Relaxed structures: P42/nmc Zn3P2(100) on Pm-3m BaSnO3(110)

1 cell of Zn3P2(100) on 4 of BaSnO3(110), with [010] along [001]; the film is strained by +3.1% and +3.1% in the plane and −1.9% along its normal. The learned potential PET-MAD placed the film on the substrate, for up to three pairs of terminations. DFT then relaxed up to 6 Å on each side of the interface, with the rest of the substrate held and the rest of the film rigid, and the same atoms of each slab alone.

The interface (28 Ba, 84 O, 48 P, 28 Sn and 72 Zn atoms), relaxed in r2SCAN+rVV10:
260
Lattice="8.2465 0 0 0 11.6624 0 0 0 57.6" pbc="T T F"
O 2.063 4.471 6.539
O 6.186 4.471 6.539
O 2.063 10.302 6.539
O 6.186 10.302 6.539
Ba 0.001 5.684 7.547
Ba 4.124 5.684 7.547
Ba 0.001 11.515 7.547
Ba 4.124 11.515 7.547
O 0.001 2.621 7.691
O 4.124 2.621 7.691
O 0.001 8.452 7.691
O 4.124 8.452 7.691
Sn 2.063 2.974 7.788
Sn 6.186 2.974 7.788
Sn 2.063 8.805 7.788
Sn 6.186 8.805 7.788
O 2.062 1.304 8.986
O 6.185 1.304 8.986
O 2.062 7.136 8.986
O 6.185 7.136 8.986
O 2.058 4.23 9.359
O 6.181 4.23 9.359
O 2.058 10.061 9.359
O 6.181 10.061 9.359
O -0.001 0.017 10.618
O 4.123 0.017 10.618
O -0.001 5.848 10.618
Sn 2.061 5.826 10.622
O 4.123 5.848 10.618
Sn 6.184 5.826 10.622
Sn 2.061 11.657 10.622
Sn 6.184 11.657 10.622
Ba 4.121 2.889 10.669
Ba 8.244 2.889 10.669
Ba 4.121 8.72 10.669
Ba 8.244 8.72 10.669
O 2.062 1.458 12.091
O 6.185 1.458 12.091
O 2.062 4.373 12.091
O 6.185 4.373 12.091
O 2.062 7.289 12.091
O 6.185 7.289 12.091
O 2.062 10.205 12.091
O 6.185 10.205 12.091
Ba 0 0 13.549
Ba 4.123 0 13.549
O 0 2.916 13.549
Sn 2.062 2.916 13.549
O 4.123 2.916 13.549
Sn 6.185 2.916 13.549
Ba 0 5.831 13.549
Ba 4.123 5.831 13.549
O 0 8.747 13.549
Sn 2.062 8.747 13.549
O 4.123 8.747 13.549
Sn 6.185 8.747 13.549
O 2.062 1.458 15.007
O 6.185 1.458 15.007
O 2.062 4.373 15.007
O 6.185 4.373 15.007
O 2.062 7.289 15.007
O 6.185 7.289 15.007
O 2.062 10.205 15.007
O 6.185 10.205 15.007
O 0 0 16.465
Sn 2.062 0 16.465
O 4.123 0 16.465
Sn 6.185 0 16.465
Ba 0 2.916 16.465
Ba 4.123 2.916 16.465
O 0 5.831 16.465
Sn 2.062 5.831 16.465
O 4.123 5.831 16.465
Sn 6.185 5.831 16.465
Ba 0 8.747 16.465
Ba 4.123 8.747 16.465
O 2.062 1.458 17.922
O 6.185 1.458 17.922
O 2.062 4.373 17.922
O 6.185 4.373 17.922
O 2.062 7.289 17.922
O 6.185 7.289 17.922
O 2.062 10.205 17.922
O 6.185 10.205 17.922
Ba 0 0 19.38
Ba 4.123 0 19.38
O 0 2.916 19.38
Sn 2.062 2.916 19.38
O 4.123 2.916 19.38
Sn 6.185 2.916 19.38
Ba 0 5.831 19.38
Ba 4.123 5.831 19.38
O 0 8.747 19.38
Sn 2.062 8.747 19.38
O 4.123 8.747 19.38
Sn 6.185 8.747 19.38
O 2.062 1.458 20.838
O 6.185 1.458 20.838
O 2.062 4.373 20.838
O 6.185 4.373 20.838
O 2.062 7.289 20.838
O 6.185 7.289 20.838
O 2.062 10.205 20.838
O 6.185 10.205 20.838
Sn 2.046 0.007 22.245
Ba 4.153 8.725 22.238
Ba 8.217 8.716 22.247
O 4.133 0.004 22.261
Sn 6.184 0.001 22.291
Ba 0.034 2.908 22.326
Ba 4.099 2.938 22.306
Sn 2.057 5.815 22.339
Sn 6.201 5.82 22.317
O 0.016 5.911 22.299
O 8.224 11.564 22.288
O 4.122 5.782 22.364
O 1.956 1.393 23.695
O 2.15 10.193 23.704
O 6.259 1.434 23.804
O 1.936 4.373 23.821
O 6.385 4.374 23.763
O 6.136 7.279 23.773
O 6.126 10.171 23.805
O 2.134 7.268 23.857
Ba 4.055 0.273 24.952
O 4.21 2.978 25.08
Sn 2.032 8.847 25.139
Ba 8.23 11.661 25.076
Sn 6.179 3.045 25.299
Ba 4.119 5.809 25.348
O 0.102 8.747 25.348
Sn 6.215 8.732 25.309
Ba 8.228 5.814 25.374
Sn 2.08 3.05 25.497
O 8.114 2.678 25.674
O 3.882 8.659 25.787
O 6.132 4.631 26.614
O 2.301 10.813 26.634
O 2.043 4.872 26.66
O 5.697 10.911 26.72
Zn 4.101 9.8 27.403
P 6.018 0.583 27.682
Zn 8.225 1.786 27.671
P 1.952 0.314 27.806
Zn 3.929 1.539 28.296
Zn 6.095 4.042 28.457
Zn 1.971 4.173 28.463
P 8.168 3.458 29.338
P 8.041 9.095 29.338
P 4.022 3.597 29.432
P 3.968 9.281 29.563
Zn 6.764 11.113 29.63
Zn 1.41 10.842 29.741
Zn 5.874 8.04 30.004
Zn 2.026 8.071 29.959
Zn 4.014 1.988 31.212
Zn 8.168 1.978 31.171
P 1.974 0.625 31.511
P 6.053 0.638 31.516
Zn 3.97 5.085 31.546
P 6.058 6.311 31.496
P 1.893 6.352 31.475
Zn 8.073 8.034 31.514
Zn 4.051 10.695 31.481
Zn 8.111 5.114 31.68
Zn 1.96 2.31 33.418
Zn 6.048 2.313 33.416
P 8.128 3.439 33.417
P 4.004 3.506 33.418
Zn 2.277 7.733 33.422
Zn 5.721 7.72 33.421
P 8.127 9.292 33.423
P 4.007 9.358 33.417
Zn 1.621 10.916 33.422
Zn 6.391 10.918 33.419
Zn 8.133 5.114 35.113
Zn 4.002 5.174 35.121
P 1.976 0.614 35.366
P 6.037 0.615 35.363
P 1.919 6.441 35.399
P 6.095 6.433 35.398
Zn 8.118 8.084 35.4
Zn 4.016 10.625 35.36
Zn 4.006 1.94 35.644
Zn 8.131 1.87 35.642
P 8.131 3.546 37.34
P 4.007 3.613 37.344
Zn 1.928 4.742 37.347
Zn 6.086 4.738 37.346
Zn 2.258 7.808 37.341
Zn 5.747 7.796 37.341
P 4.011 9.423 37.34
P 8.132 9.355 37.342
Zn 1.609 10.988 37.343
Zn 6.408 10.986 37.34
Zn 4.003 1.938 39.04
Zn 8.13 1.876 39.042
P 1.972 0.612 39.321
P 6.038 0.613 39.317
P 1.919 6.445 39.286
P 6.095 6.436 39.285
Zn 8.116 8.09 39.287
Zn 4.014 10.627 39.32
Zn 8.133 5.119 39.572
Zn 4.001 5.184 39.567
Zn 1.96 2.31 41.262
Zn 6.048 2.313 41.26
P 8.128 3.439 41.261
P 4.004 3.506 41.262
Zn 2.277 7.733 41.266
Zn 5.721 7.72 41.265
P 8.127 9.292 41.267
P 4.007 9.358 41.261
Zn 1.621 10.916 41.266
Zn 6.391 10.918 41.263
Zn 8.133 5.114 42.957
Zn 4.002 5.174 42.965
P 1.976 0.614 43.21
P 6.037 0.615 43.207
P 1.919 6.441 43.243
P 6.095 6.433 43.242
Zn 8.118 8.084 43.243
Zn 4.016 10.625 43.204
Zn 4.006 1.94 43.488
Zn 8.131 1.87 43.486
P 8.131 3.546 45.184
P 4.007 3.613 45.188
Zn 1.928 4.742 45.191
Zn 6.086 4.738 45.19
Zn 2.258 7.808 45.185
Zn 5.747 7.796 45.185
P 4.011 9.423 45.184
P 8.132 9.355 45.186
Zn 1.609 10.988 45.187
Zn 6.408 10.986 45.184
Zn 4.011 1.781 46.684
Zn 8.14 1.854 46.881
P 1.904 6.494 47.082
P 6.113 6.491 47.085
P 1.998 0.611 47.239
P 6.027 0.616 47.237
Zn 4.031 10.458 47.188
Zn 8.125 8.189 47.255
Zn 4.006 5.243 47.444
Zn 8.131 5.163 47.364
Zn 2.05 2.642 48.699
Zn 5.969 2.646 48.7
Zn 1.879 10.486 48.803
Zn 6.152 10.497 48.81
P 8.134 3.41 48.97
P 4.009 3.701 49.246
Zn 2.457 7.493 49.178
Zn 5.559 7.494 49.177
P 4.016 9.436 49.314
P 8.137 9.431 49.293
Zn 8.136 5.166 50.446
Zn 4.006 5.566 50.805
Zn 8.128 7.795 50.938
P 1.799 6.385 51.109
P 6.222 6.38 51.103

The strained slab of P42/nmc Zn3P2(100) alone (48 P and 72 Zn atoms), relaxed in r2SCAN+rVV10:
120
Lattice="8.2465 0 0 0 11.6624 0 0 0 38.4" pbc="T T F"
P 2.176 1.056 7.338
P 6.008 1.055 7.337
Zn 4.091 11.304 7.581
Zn 8.215 1.914 7.701
Zn 4.093 2.264 8.031
P 4.091 9.674 9.225
P 8.214 9.678 9.167
P 8.214 3.769 9.253
Zn 1.512 11.649 9.29
Zn 6.672 11.65 9.289
P 4.09 4.028 9.508
Zn 2.099 8.616 9.697
Zn 6.082 8.615 9.696
Zn 1.94 4.806 9.789
Zn 6.241 4.805 9.791
Zn 8.215 2.222 11.043
Zn 4.088 2.268 11.101
P 1.994 6.842 11.277
P 6.191 6.841 11.276
Zn 8.212 8.688 11.297
Zn 4.095 10.919 11.254
P 2.062 0.964 11.41
P 6.117 0.966 11.408
Zn 4.091 5.6 11.607
Zn 8.216 5.672 11.801
Zn 2.043 2.712 13.315
Zn 6.131 2.715 13.313
P 8.211 3.841 13.314
P 4.087 3.908 13.315
Zn 2.359 8.135 13.318
Zn 5.804 8.121 13.318
P 8.21 9.694 13.319
P 4.09 9.76 13.314
Zn 1.704 11.318 13.319
Zn 6.473 11.32 13.316
Zn 8.216 5.516 15.01
Zn 4.085 5.576 15.018
P 2.059 1.016 15.263
P 6.12 1.016 15.26
P 2.002 6.843 15.296
P 6.178 6.835 15.294
Zn 8.2 8.486 15.296
Zn 4.099 11.027 15.257
Zn 4.088 2.342 15.541
Zn 8.214 2.272 15.539
P 8.214 3.948 17.237
P 4.09 4.015 17.241
Zn 2.011 5.144 17.244
Zn 6.169 5.14 17.242
Zn 2.34 8.21 17.237
Zn 5.83 8.197 17.238
P 4.094 9.825 17.237
P 8.215 9.757 17.238
Zn 1.692 11.39 17.239
Zn 6.491 11.388 17.237
Zn 4.086 2.34 18.936
Zn 8.212 2.278 18.939
P 2.055 1.014 19.217
P 6.12 1.015 19.213
P 2.001 6.847 19.182
P 6.178 6.838 19.182
Zn 8.199 8.492 19.184
Zn 4.097 11.029 19.217
Zn 8.216 5.521 19.468
Zn 4.084 5.585 19.464
Zn 2.043 2.712 21.159
Zn 6.131 2.715 21.157
P 8.211 3.841 21.158
P 4.087 3.908 21.159
Zn 2.359 8.135 21.162
Zn 5.804 8.121 21.162
P 8.21 9.694 21.163
P 4.09 9.76 21.158
Zn 1.704 11.318 21.163
Zn 6.473 11.32 21.16
Zn 8.216 5.516 22.854
Zn 4.085 5.576 22.862
P 2.059 1.016 23.107
P 6.12 1.016 23.104
P 2.002 6.843 23.14
P 6.178 6.835 23.138
Zn 8.2 8.486 23.14
Zn 4.099 11.027 23.101
Zn 4.088 2.342 23.385
Zn 8.214 2.272 23.383
P 8.214 3.948 25.081
P 4.09 4.015 25.084
Zn 2.011 5.144 25.088
Zn 6.169 5.14 25.086
Zn 2.34 8.21 25.081
Zn 5.83 8.197 25.082
P 4.094 9.825 25.081
P 8.215 9.757 25.082
Zn 1.692 11.39 25.083
Zn 6.491 11.388 25.081
Zn 4.094 2.183 26.581
Zn 8.223 2.256 26.778
P 1.986 6.896 26.979
P 6.195 6.893 26.981
P 2.081 1.013 27.135
P 6.109 1.018 27.134
Zn 4.114 10.86 27.084
Zn 8.208 8.59 27.151
Zn 4.089 5.645 27.341
Zn 8.214 5.565 27.26
Zn 2.133 3.044 28.596
Zn 6.052 3.048 28.597
Zn 1.962 10.888 28.7
Zn 6.235 10.899 28.707
P 8.216 3.812 28.866
P 4.092 4.103 29.143
Zn 2.54 7.895 29.075
Zn 5.641 7.896 29.074
P 4.099 9.838 29.211
P 8.22 9.833 29.19
Zn 8.219 5.568 30.342
Zn 4.088 5.968 30.701
Zn 8.211 8.197 30.835
P 1.882 6.786 31.005
P 6.304 6.782 30.999
